Relaxed structures: In3AlSb4

The Al and In atoms of In3AlSb4 were arranged in different patterns on the sites that they share. All patterns used one cell of 16 atoms with 8 of these sites, and the atoms and the lattice relaxed.

In3AlSb4 (Fmm2), relaxed in HSE06 (VASP):
{"group": "Fmm2", "cell": {"a": 9.118, "b": 9.12, "c": 12.885}, "sites": [["Al", "4a", 0, 0, 0.5], ["In", "4a", 0, 0, 0], ["In", "8b", 0.25, 0.25, 0.25], ["Sb", "8c", 0, 0.2396, 0.3791], ["Sb", "8d", 0.2397, 0, 0.6209]]}

In3AlSb4 (Pmm2), relaxed in HSE06 (VASP):
{"group": "Pmm2", "cell": {"a": 4.557, "b": 9.116, "c": 6.45}, "sites": [["Al", "1a", 0, 0, 0.0011], ["In", "1b", 0, 0.5, 0.9994], ["In", "2h", 0.5, 0.2427, 0.5001], ["Sb", "1c", 0.5, 0, 0.7733], ["Sb", "1d", 0.5, 0.5, 0.7425], ["Sb", "2g", 0, 0.2397, 0.2418]]}

In3AlSb4 (Pc), relaxed in HSE06 (VASP):
{"group": "Pc", "cell": {"a": 7.893, "b": 9.119, "c": 7.891, "beta": 109.43}, "sites": [["Al", "2a", 0.5007, 0.3784, 0.9998], ["In", "2a", 0.5005, 0.1283, 0.5003], ["In", "2a", 0.9992, 0.129, 0.9997], ["In", "2a", 0.9993, 0.3783, 0.4998], ["Sb", "2a", 0.1222, 0.1248, 0.3758], ["Sb", "2a", 0.1403, 0.3754, 0.8785], ["Sb", "2a", 0.6176, 0.3854, 0.3642], ["Sb", "2a", 0.6202, 0.1353, 0.8819]]}

In3AlSb4 (Pc), relaxed in PBEsol (VASP):
{"group": "Pc", "cell": {"a": 7.861, "b": 9.097, "c": 7.863, "beta": 109.27}, "sites": [["Al", "2a", 0.5011, 0.3783, 0.0002], ["In", "2a", 0.5005, 0.1284, 0.5007], ["In", "2a", 0.999, 0.129, 0.9995], ["In", "2a", 0.9991, 0.3782, 0.4998], ["Sb", "2a", 0.1223, 0.1247, 0.3756], ["Sb", "2a", 0.1402, 0.3755, 0.8781], ["Sb", "2a", 0.6177, 0.3849, 0.3644], ["Sb", "2a", 0.6201, 0.1346, 0.8817]]}

In3AlSb4 (Pc), relaxed in r2SCAN (VASP):
{"group": "Pc", "cell": {"a": 7.902, "b": 9.141, "c": 7.902, "beta": 109.31}, "sites": [["Al", "2a", 0.5009, 0.3784, 0.9999], ["In", "2a", 0.5004, 0.1285, 0.5006], ["In", "2a", 0.999, 0.1291, 0.9996], ["In", "2a", 0.9992, 0.3784, 0.4999], ["Sb", "2a", 0.1221, 0.1248, 0.3757], ["Sb", "2a", 0.1408, 0.3754, 0.8784], ["Sb", "2a", 0.6174, 0.3855, 0.3638], ["Sb", "2a", 0.6201, 0.1352, 0.882]]}

In3AlSb4 (Amm2), relaxed in HSE06 (VASP):
{"group": "Amm2", "cell": {"a": 4.558, "b": 9.12, "c": 12.899}, "sites": [["Al", "2a", 0, 0, 0.4999], ["In", "2a", 0, 0, 0.0005], ["In", "4e", 0.5, 0.2489, 0.2499], ["Sb", "2b", 0.5, 0, 0.3831], ["Sb", "2b", 0.5, 0, 0.8749], ["Sb", "4d", 0, 0.2417, 0.6208]]}

In3AlSb4 (Amm2), relaxed in PBEsol (VASP):
{"group": "Amm2", "cell": {"a": 4.548, "b": 9.105, "c": 12.838}, "sites": [["Al", "2a", 0, 0, 0.4998], ["In", "2a", 0, 0, 0.0008], ["In", "4e", 0.5, 0.2487, 0.2501], ["Sb", "2b", 0.5, 0, 0.383], ["Sb", "2b", 0.5, 0, 0.8747], ["Sb", "4d", 0, 0.2417, 0.6208]]}
